Relaxed surfaces of FeSbO4 (Cmmm)

Miller indices refer to the conventional cell with roughly a = 6.5 Å, b = 6.7 Å, c = 3.1 Å. A slab's termination, or an adsorbate's site, needn't be the most stable one. Unless it was free, the lattice is the bulk crystal's, which may come from another functional.

A (010) slab with OH added as an adsorbate (6 Fe, 1 H, 25 O and 6 Sb atoms, net moment 1 μB), relaxed in r2SCAN+U with the first 12 atoms held:
38
Lattice="6.1825 0 0 3.0913 6.4517 0 0 0 23.5495" pbc="T T F"
O 3.093 3.231 5.874
O 6.185 3.232 5.874
O 1.548 1.223 7.096
O 4.639 1.223 7.095
Sb 1.548 3.227 7.083
Sb 4.639 3.227 7.083
O 4.639 5.231 7.099
O 7.731 5.231 7.099
Fe 0.003 0.002 7.29
Fe 3.094 0.001 7.29
O 3.093 3.222 8.459
O 6.185 3.222 8.459
O 0 0 9.256
O 6.182 6.448 9.252
Sb 1.536 0.005 10.545
Sb 4.647 0.002 10.545
O 1.53 1.949 10.503
O 4.625 1.945 10.494
Fe 3.093 3.222 10.486
Fe 6.18 3.228 10.484
O 4.646 4.514 10.52
O 7.75 4.51 10.527
O 3.092 0.023 11.788
O 6.184 0.028 11.862
O 3.106 3.181 12.542
O 6.166 3.196 12.53
Fe 3.101 0.009 13.719
O 4.586 5.242 13.781
O 7.645 5.193 13.763
O 1.629 1.248 13.889
O 4.696 1.2 13.891
Sb 4.641 3.213 13.879
Sb 7.722 3.22 13.883
Fe 3.102 6.42 13.914
O 3.104 3.324 15.109
O 6.17 3.261 15.099
O 3.07 6.227 15.666
H 3.131 5.262 15.836

A (010) slab with OH added as an adsorbate (6 Fe, 1 H, 25 O and 6 Sb atoms, net moment 1 μB), relaxed in r2SCAN+U with the first 12 atoms held:
38
Lattice="6.1825 0 0 3.0913 6.4517 0 0 0 23.5495" pbc="T T F"
O 3.093 3.231 5.874
O 6.185 3.232 5.874
O 1.548 1.223 7.096
O 4.639 1.223 7.095
Sb 1.548 3.227 7.083
Sb 4.639 3.227 7.083
O 4.639 5.231 7.099
O 7.731 5.231 7.099
Fe 0.003 0.002 7.29
Fe 3.094 0.001 7.29
O 3.093 3.222 8.459
O 6.185 3.222 8.459
O 0.002 0.002 9.252
O 3.094 0.001 9.261
O 1.553 1.949 10.523
O 4.634 1.949 10.523
Fe 3.094 3.229 10.474
Fe 6.184 3.221 10.474
O 4.643 4.504 10.527
O 7.726 4.504 10.527
Sb 1.532 0.001 10.561
Sb 4.655 0 10.561
O 3.093 0.007 11.803
O 0.002 0 11.862
O 6.184 3.139 12.557
O 3.094 3.292 12.563
Fe 6.185 6.449 13.761
O 1.699 1.213 13.903
O 4.488 1.212 13.904
Sb 1.546 3.226 13.894
Sb 4.641 3.226 13.894
O 4.797 5.241 13.869
O 7.572 5.241 13.866
Fe 6.186 0.023 14.09
O 6.185 3.074 15.105
O 3.094 3.406 15.109
O 3.091 6.326 15.883
H 3.095 5.427 16.236

A (010) slab with OH added as an adsorbate (6 Fe, 1 H, 25 O and 6 Sb atoms, net moment 1 μB), relaxed in r2SCAN+U with the first 12 atoms held:
38
Lattice="6.1825 0 0 3.0913 6.4517 0 0 0 23.5495" pbc="T T F"
O 3.093 3.231 5.874
O 6.185 3.232 5.874
O 1.548 1.223 7.096
O 4.639 1.223 7.095
Sb 1.548 3.227 7.083
Sb 4.639 3.227 7.083
O 4.639 5.231 7.099
O 7.731 5.231 7.099
Fe 0.003 0.002 7.29
Fe 3.094 0.001 7.29
O 3.093 3.222 8.459
O 6.185 3.222 8.459
O 3.093 6.447 9.26
O 6.185 6.443 9.252
O 1.545 1.939 10.5
O 4.642 1.939 10.5
Fe 3.094 3.216 10.496
Fe 6.184 3.223 10.493
O 4.632 4.509 10.528
O 7.737 4.508 10.529
Sb 7.739 6.45 10.545
Sb 4.63 6.45 10.545
O 3.093 0.02 11.789
O 6.185 0.021 11.87
O 3.094 3.164 12.549
O 6.184 3.18 12.536
Fe 6.185 6.448 13.717
O 4.657 5.196 13.769
O 7.709 5.195 13.768
O 1.565 1.215 13.905
O 4.625 1.213 13.907
Sb 1.542 3.201 13.89
Sb 4.645 3.2 13.891
Fe 3.093 6.395 13.901
O 3.093 3.32 15.121
O 6.184 3.25 15.11
O 3.093 6.189 15.649
H 3.096 5.216 15.805

A (010) slab with O added as an adsorbate (6 Fe, 25 O and 6 Sb atoms, net moment 2 μB), relaxed in r2SCAN+U with the first 12 atoms held:
37
Lattice="6.1825 0 0 3.0913 6.4517 0 0 0 23.5495" pbc="T T F"
O 3.093 3.231 5.874
O 6.185 3.232 5.874
O 1.548 1.223 7.096
O 4.639 1.223 7.095
Sb 1.548 3.227 7.083
Sb 4.639 3.227 7.083
O 4.639 5.231 7.099
O 7.731 5.231 7.099
Fe 0.003 0.002 7.29
Fe 3.094 0.001 7.29
O 3.093 3.222 8.459
O 6.185 3.222 8.459
O 3.091 0.009 9.248
O 6.182 0.009 9.256
Sb 1.538 0.008 10.539
O 1.528 1.95 10.518
O 4.626 1.941 10.51
Fe 3.095 3.227 10.493
Fe 6.178 3.231 10.493
O 4.648 4.518 10.502
O 7.749 4.509 10.514
Sb 7.737 6.451 10.539
O 6.184 6.448 11.785
O 0.002 0.002 11.862
O 3.119 3.227 12.536
O 6.156 3.233 12.537
Fe 3.093 0.001 13.714
O 1.632 1.256 13.794
O 7.646 5.203 13.79
Fe 0.002 0.002 13.878
O 4.695 1.202 13.883
Sb 1.547 3.229 13.887
Sb 4.638 3.228 13.899
O 4.582 5.256 13.882
O 3.098 3.241 15.103
O 6.179 3.222 15.103
O 3.094 6.45 15.602

A (010) slab with O added as an adsorbate (6 Fe, 25 O and 6 Sb atoms), relaxed in r2SCAN+U with the first 12 atoms held:
37
Lattice="6.1825 0 0 3.0913 6.4517 0 0 0 23.5495" pbc="T T F"
O 3.093 3.231 5.874
O 6.185 3.232 5.874
O 1.548 1.223 7.096
O 4.639 1.223 7.095
Sb 1.548 3.227 7.083
Sb 4.639 3.227 7.083
O 4.639 5.231 7.099
O 7.731 5.231 7.099
Fe 0.003 0.002 7.29
Fe 3.094 0.001 7.29
O 3.093 3.222 8.459
O 6.185 3.222 8.459
O 0.003 0.006 9.253
O 3.097 0.006 9.252
Sb 1.552 0.011 10.545
O 4.628 1.94 10.518
O 1.536 1.953 10.514
Fe 3.102 3.227 10.49
Fe 6.18 3.227 10.49
O 4.656 4.518 10.507
O 7.747 4.501 10.527
Sb 7.733 6.445 10.542
O 3.093 6.45 11.826
O 6.195 6.451 11.825
O 3.138 3.238 12.539
O 6.15 3.231 12.545
O 1.569 1.303 13.709
O 4.622 5.153 13.729
Fe 3.087 0.052 13.841
Fe 6.206 0.062 13.834
Sb 4.642 3.107 13.915
Sb 7.735 3.268 13.877
O 7.717 5.242 13.926
O 4.658 1.172 14.023
O 3.1 3.224 15.106
O 6.187 3.211 15.1
O 4.662 5.722 15.08

A (010) slab with O added as an adsorbate (6 Fe, 25 O and 6 Sb atoms), relaxed in r2SCAN+U with the first 12 atoms held:
37
Lattice="6.1825 0 0 3.0913 6.4517 0 0 0 23.5495" pbc="T T F"
O 3.093 3.231 5.874
O 6.185 3.232 5.874
O 1.548 1.223 7.096
O 4.639 1.223 7.095
Sb 1.548 3.227 7.083
Sb 4.639 3.227 7.083
O 4.639 5.231 7.099
O 7.731 5.231 7.099
Fe 0.003 0.002 7.29
Fe 3.094 0.001 7.29
O 3.093 3.222 8.459
O 6.185 3.222 8.459
O 3.091 0.004 9.255
O 6.182 0.006 9.254
O 1.537 1.951 10.518
O 4.618 1.952 10.52
Fe 3.091 3.233 10.474
Fe 6.183 3.227 10.474
O 4.654 4.508 10.514
O 7.741 4.508 10.516
Sb 1.532 0.004 10.554
Sb 4.652 0.005 10.554
O 3.093 0 11.791
O 6.183 0.005 11.863
O 6.182 3.157 12.544
O 3.092 3.308 12.544
Fe 3.091 0.008 13.744
O 1.717 1.221 13.841
O 7.556 5.247 13.842
O 4.519 1.204 13.861
Sb 4.637 3.232 13.889
Sb 7.727 3.234 13.884
O 4.754 5.263 13.861
Fe 6.183 0.005 14.002
O 6.184 3.098 15.089
O 3.089 3.371 15.088
O 6.184 0.008 15.599

A (010) slab with O added as an adsorbate (6 Fe, 25 O and 6 Sb atoms, net moment 2 μB), relaxed in r2SCAN+U with the first 12 atoms held:
37
Lattice="6.1825 0 0 3.0913 6.4517 0 0 0 23.5495" pbc="T T F"
O 3.093 3.231 5.874
O 6.185 3.232 5.874
O 1.548 1.223 7.096
O 4.639 1.223 7.095
Sb 1.548 3.227 7.083
Sb 4.639 3.227 7.083
O 4.639 5.231 7.099
O 7.731 5.231 7.099
Fe 0.003 0.002 7.29
Fe 3.094 0.001 7.29
O 3.093 3.222 8.459
O 6.185 3.222 8.459
O 6.184 0.013 9.246
O 3.093 0.013 9.262
O 1.545 1.951 10.534
O 4.641 1.951 10.534
Fe 3.093 3.226 10.486
Fe 6.184 3.235 10.487
O 4.635 4.511 10.51
O 7.734 4.511 10.511
Sb 1.53 0.005 10.55
Sb 4.657 0.006 10.551
O 3.093 6.447 11.843
O 6.184 6.443 11.803
O 3.093 3.189 12.568
O 6.185 3.299 12.568
Fe 3.093 0.008 13.718
O 1.504 1.213 13.837
O 4.684 1.213 13.835
Sb 4.639 3.234 13.914
Sb 7.73 3.234 13.915
O 4.596 5.256 13.861
O 7.773 5.256 13.861
Fe 6.184 0.009 13.996
O 3.093 3.164 15.124
O 6.185 3.291 15.124
O 6.183 0.026 15.601

A (010) slab with O2H added as an adsorbate (6 Fe, 1 H, 26 O and 6 Sb atoms, net moment 1 μB), relaxed in r2SCAN+U with the first 12 atoms held:
39
Lattice="6.1825 0 0 3.0913 6.4517 0 0 0 23.5495" pbc="T T F"
O 3.093 3.231 5.874
O 6.185 3.232 5.874
O 1.548 1.223 7.096
O 4.639 1.223 7.095
Sb 1.548 3.227 7.083
Sb 4.639 3.227 7.083
O 4.639 5.231 7.099
O 7.731 5.231 7.099
Fe 0.003 0.002 7.29
Fe 3.094 0.001 7.29
O 3.093 3.222 8.459
O 6.185 3.222 8.459
O 3.095 6.446 9.244
O 6.18 6.447 9.248
Sb 1.538 0.001 10.539
O 1.532 1.943 10.511
O 4.625 1.94 10.503
Fe 3.094 3.219 10.503
Fe 6.182 3.219 10.503
O 4.652 4.509 10.534
O 7.744 4.502 10.528
Sb 7.738 6.446 10.525
O 3.102 0.017 11.796
O 6.176 0.011 11.825
O 3.103 3.187 12.567
O 6.17 3.169 12.567
Fe 6.182 6.432 13.727
O 1.591 1.214 13.905
Sb 1.546 3.2 13.931
Sb 4.638 3.222 13.924
O 4.654 5.206 13.9
O 7.683 5.195 13.863
Fe 3.107 6.392 13.869
O 4.633 1.208 14.103
O 6.181 3.2 15.145
O 3.094 3.263 15.144
H 4.896 1.156 15.832
O 3.144 6.379 16.012
O 5.357 0.7 16.605

A (010) slab with O2H added as an adsorbate (6 Fe, 1 H, 26 O and 6 Sb atoms, net moment 5 μB), relaxed in r2SCAN+U with the first 12 atoms held:
39
Lattice="6.1825 0 0 3.0913 6.4517 0 0 0 23.5495" pbc="T T F"
O 3.093 3.231 5.874
O 6.185 3.232 5.874
O 1.548 1.223 7.096
O 4.639 1.223 7.095
Sb 1.548 3.227 7.083
Sb 4.639 3.227 7.083
O 4.639 5.231 7.099
O 7.731 5.231 7.099
Fe 0.003 0.002 7.29
Fe 3.094 0.001 7.29
O 3.093 3.222 8.459
O 6.185 3.222 8.459
O 3.095 6.447 9.255
O 6.179 6.447 9.25
Sb 1.537 0.001 10.549
O 1.528 1.943 10.507
O 4.627 1.94 10.5
Fe 3.093 3.217 10.49
Fe 6.181 3.224 10.49
O 4.648 4.51 10.527
O 7.748 4.503 10.52
Sb 7.738 6.447 10.533
O 3.103 0.014 11.788
O 6.175 0.015 11.855
O 3.097 3.169 12.541
O 6.172 3.203 12.543
Fe 6.162 6.411 13.712
O 4.608 5.226 13.826
O 7.722 5.22 13.836
Fe 3.098 6.421 13.82
O 1.556 1.198 13.86
Sb 1.545 3.205 13.9
Sb 4.633 3.233 13.883
O 4.663 1.194 14.037
O 3.096 3.204 15.111
O 6.174 3.247 15.108
H 4.865 1.036 15.602
O 3.208 6.368 15.718
O 5.373 0.579 16.373

A (010) slab with O2H added as an adsorbate (6 Fe, 1 H, 26 O and 6 Sb atoms, net moment 3 μB), relaxed in r2SCAN+U with the first 12 atoms held:
39
Lattice="6.1825 0 0 3.0913 6.4517 0 0 0 23.5495" pbc="T T F"
O 3.093 3.231 5.874
O 6.185 3.232 5.874
O 1.548 1.223 7.096
O 4.639 1.223 7.095
Sb 1.548 3.227 7.083
Sb 4.639 3.227 7.083
O 4.639 5.231 7.099
O 7.731 5.231 7.099
Fe 0.003 0.002 7.29
Fe 3.094 0.001 7.29
O 3.093 3.222 8.459
O 6.185 3.222 8.459
O 6.182 0.013 9.246
O 3.091 0.016 9.255
Sb 1.534 0.003 10.543
Sb 4.649 0.005 10.545
O 1.527 1.95 10.533
O 4.628 1.952 10.531
Fe 3.091 3.229 10.486
Fe 6.183 3.236 10.486
O 4.65 4.508 10.503
O 7.744 4.51 10.504
O 3.094 6.436 11.835
O 6.183 6.435 11.799
O 3.088 3.236 12.549
O 6.186 3.308 12.573
Fe 3.093 0.021 13.73
O 1.517 1.215 13.844
O 4.674 1.233 13.805
Fe 6.186 0.015 13.909
Sb 4.631 3.239 13.902
Sb 7.736 3.246 13.893
O 4.607 5.251 13.924
O 7.745 5.263 13.93
O 3.087 3.156 15.115
O 6.188 3.204 15.144
O 6.07 0.086 15.801
H 6.521 1.834 16.241
O 0.706 0.93 16.455

A (010) slab with O2H added as an adsorbate (6 Fe, 1 H, 26 O and 6 Sb atoms, net moment 1 μB), relaxed in r2SCAN+U with the first 12 atoms held:
39
Lattice="6.1825 0 0 3.0913 6.4517 0 0 0 23.5495" pbc="T T F"
O 3.093 3.231 5.874
O 6.185 3.232 5.874
O 1.548 1.223 7.096
O 4.639 1.223 7.095
Sb 1.548 3.227 7.083
Sb 4.639 3.227 7.083
O 4.639 5.231 7.099
O 7.731 5.231 7.099
Fe 0.003 0.002 7.29
Fe 3.094 0.001 7.29
O 3.093 3.222 8.459
O 6.185 3.222 8.459
O 6.185 0.008 9.247
O 3.093 0.013 9.255
Sb 1.537 0.004 10.544
Sb 4.65 0.004 10.543
O 1.545 1.949 10.532
O 4.642 1.949 10.532
Fe 3.093 3.23 10.493
Fe 6.185 3.231 10.498
O 4.642 4.51 10.515
O 7.727 4.511 10.515
O 3.093 6.444 11.835
O 6.185 6.446 11.803
O 6.185 3.244 12.597
O 3.093 3.257 12.556
Fe 3.093 0.01 13.74
Fe 0.002 0.003 13.924
O 1.571 1.246 13.91
O 4.615 1.247 13.909
Sb 1.564 3.235 13.914
Sb 4.623 3.235 13.913
O 4.673 5.216 13.955
O 7.696 5.215 13.956
O 3.094 3.238 15.145
O 6.185 3.14 15.178
O 6.183 0.064 16.024
H 6.185 2.013 16.029
O 6.186 1.177 16.708

A (010) slab (6 Fe, 24 O and 6 Sb atoms), relaxed in r2SCAN+U with the first 12 atoms held:
36
Lattice="6.1825 0 0 3.0913 6.4517 0 0 0 23.5495" pbc="T T F"
O 3.093 3.231 5.874
O 6.185 3.232 5.874
O 1.548 1.223 7.096
O 4.639 1.223 7.095
Sb 1.548 3.227 7.083
Sb 4.639 3.227 7.083
O 4.639 5.231 7.099
O 7.731 5.231 7.099
Fe 0.003 0.002 7.29
Fe 3.094 0.001 7.29
O 3.093 3.222 8.459
O 6.185 3.222 8.459
O 3.093 0.008 9.245
O 6.185 0.008 9.245
Sb 1.548 0.003 10.525
Sb 4.639 0.003 10.524
O 1.548 1.943 10.529
O 4.639 1.944 10.529
Fe 3.093 3.229 10.524
Fe 6.185 3.229 10.523
O 4.639 4.514 10.52
O 7.73 4.514 10.52
O 3.093 6.449 11.805
O 6.185 6.449 11.805
O 3.093 3.235 12.59
O 6.185 3.236 12.59
Fe 3.093 0.007 13.759
Fe 6.184 0.007 13.758
O 4.639 1.229 13.95
O 1.548 1.229 13.951
Sb 4.639 3.233 13.967
Sb 7.73 3.233 13.967
O 4.639 5.237 13.955
O 7.73 5.237 13.956
O 3.094 3.23 15.175
O 6.185 3.23 15.175
